Relaxed structures: P4/mmm MnGa(001) on Fm-3m TaC(100)

5 cells of MnGa(001) on 4 of TaC(100), with [2-10] along [011]; the film is strained by +1.9% and +1.9% in the plane and −2.1% along its normal. The learned potential PET-MAD placed the film on the substrate, for up to three pairs of terminations. DFT then relaxed up to 6 Å on each side of the interface, with the rest of the substrate held and the rest of the film rigid, and the same atoms of each slab alone.

The interface (24 C, 20 Ga, 20 Mn and 24 Ta atoms), relaxed in r2SCAN+rVV10:
88
Lattice="6.3008 0 0 0 6.3008 0 0 0 40.32" pbc="T T F"
C 0.004 0.003 7.262
C 3.154 0.003 7.262
C 0.004 3.153 7.262
C 3.154 3.153 7.262
Ta 1.579 1.579 7.484
Ta 4.73 1.579 7.484
Ta 1.579 4.73 7.484
Ta 4.73 4.73 7.484
C 1.576 1.576 9.542
C 4.726 1.576 9.542
C 1.576 4.726 9.542
C 4.726 4.726 9.542
Ta 0 0 9.621
Ta 3.151 0 9.621
Ta 0 3.15 9.621
Ta 3.151 3.15 9.621
C 0 0 11.793
C 3.15 0 11.793
Ta 1.575 1.575 11.793
Ta 4.726 1.575 11.793
C 0 3.15 11.793
C 3.15 3.15 11.793
Ta 1.575 4.726 11.793
Ta 4.726 4.726 11.793
C 1.573 1.573 14.024
C 4.727 1.577 14.031
C 1.577 4.727 14.004
C 4.724 4.723 14.024
Ta 3.147 0.003 14.057
Ta 0.005 3.148 14.057
Ta 3.152 3.153 14.057
Ta 6.297 6.295 14.057
C 3.153 0 16.235
C 6.3 0.002 16.235
Ta 1.575 1.574 16.244
C 3.152 3.147 16.235
C 6.299 3.148 16.235
Ta 1.576 4.725 16.231
Ta 4.726 4.724 16.244
Ta 4.726 1.575 16.278
Ta 3.076 0.052 18.358
Ta 0.075 3.096 18.358
Ta 3.204 3.224 18.358
Ta 6.248 6.225 18.358
C 1.576 4.724 18.495
C 4.726 1.574 18.727
C 1.576 1.574 18.766
C 4.726 4.725 18.766
Mn 1.575 4.725 20.531
Mn 0.334 1.187 20.621
Mn 2.817 1.961 20.621
Mn 5.113 3.483 20.621
Mn 4.338 5.966 20.621
Ga 2.212 0.263 22.362
Ga 4.726 1.574 22.38
Ga 0.938 2.885 22.362
Ga 3.415 4.088 22.361
Ga 6.037 5.362 22.362
Mn 0.318 0.957 24.15
Mn 2.832 2.193 24.15
Mn 5.344 3.468 24.15
Mn 1.575 4.725 24.147
Mn 4.107 5.982 24.15
Ga 2.205 0.315 25.924
Ga 4.726 1.575 25.924
Ga 0.945 2.835 25.924
Ga 3.465 4.095 25.924
Ga 5.986 5.355 25.924
Mn 0.315 0.945 27.707
Mn 2.835 2.205 27.707
Mn 5.356 3.465 27.707
Mn 1.575 4.725 27.707
Mn 4.096 5.985 27.707
Ga 2.205 0.315 29.491
Ga 4.726 1.575 29.491
Ga 0.945 2.835 29.491
Ga 3.465 4.095 29.491
Ga 5.986 5.355 29.491
Mn 0.315 0.945 31.274
Mn 2.835 2.205 31.274
Mn 5.356 3.465 31.274
Mn 1.575 4.725 31.274
Mn 4.096 5.985 31.274
Ga 2.205 0.315 33.057
Ga 4.726 1.575 33.057
Ga 0.945 2.835 33.057
Ga 3.465 4.095 33.057
Ga 5.986 5.355 33.057

The strained slab of P4/mmm MnGa(001) alone (20 Ga and 20 Mn atoms), relaxed in r2SCAN+rVV10:
40
Lattice="6.3008 0 0 0 6.3008 0 0 0 25.6" pbc="T T F"
Mn 0.321 0.944 6.624
Mn 2.842 2.204 6.624
Mn 5.362 3.464 6.624
Mn 1.581 4.724 6.624
Mn 4.102 5.984 6.624
Ga 2.212 0.314 8.365
Ga 4.732 1.574 8.365
Ga 0.951 2.834 8.365
Ga 3.472 4.094 8.365
Ga 5.992 5.354 8.365
Mn 0.321 0.944 10.133
Mn 2.842 2.204 10.133
Mn 5.362 3.464 10.133
Mn 1.581 4.724 10.133
Mn 4.102 5.984 10.133
Ga 2.212 0.314 11.908
Ga 4.732 1.574 11.908
Ga 0.951 2.834 11.908
Ga 3.472 4.094 11.908
Ga 5.992 5.354 11.908
Mn 0.321 0.944 13.692
Mn 2.842 2.204 13.692
Mn 5.362 3.464 13.692
Mn 1.581 4.724 13.692
Mn 4.102 5.984 13.692
Ga 2.212 0.314 15.475
Ga 4.732 1.574 15.475
Ga 0.951 2.834 15.475
Ga 3.472 4.094 15.475
Ga 5.992 5.354 15.475
Mn 0.321 0.944 17.258
Mn 2.842 2.204 17.258
Mn 5.362 3.464 17.258
Mn 1.581 4.724 17.258
Mn 4.102 5.984 17.258
Ga 2.212 0.314 19.041
Ga 4.732 1.574 19.041
Ga 0.951 2.834 19.041
Ga 3.472 4.094 19.041
Ga 5.992 5.354 19.041
